Relaxed structures from a DFT study of gaseous MoHCl2; name: dichlorohydridomolybdenum

They can include metastable forms and fragments. An ion may have rearranged or come apart. Learned potentials proposed many of the starting structures.

The neutral form of MoHCl2 (2 Cl, 1 H and 1 Mo atoms, quartet), relaxed in ωB97X-D3(BJ):
4
pbc="F F F"
Mo -0.231 -0.039 -0.195
H 0.8 -1.005 -1.123
Cl 0.303 2.133 -0.363
Cl -0.872 -1.089 1.681

The cation of MoHCl2 (2 Cl, 1 H and 1 Mo atoms, charge +1, triplet), relaxed in ωB97X-D3(BJ):
4
pbc="F F F"
Mo -0.369 0.017 -0.182
H 0.762 -0.893 -0.983
Cl 0.371 2.016 -0.412
Cl -0.764 -1.14 1.578

The anion of MoHCl2 (2 Cl, 1 H and 1 Mo atoms, charge -1, quintet), relaxed in ωB97X-D3(BJ):
4
pbc="F F F"
Mo -0.063 0.092 0.108
H 0.664 -0.922 -1.084
Cl 0.398 2.322 -0.697
Cl -1 -1.492 1.672
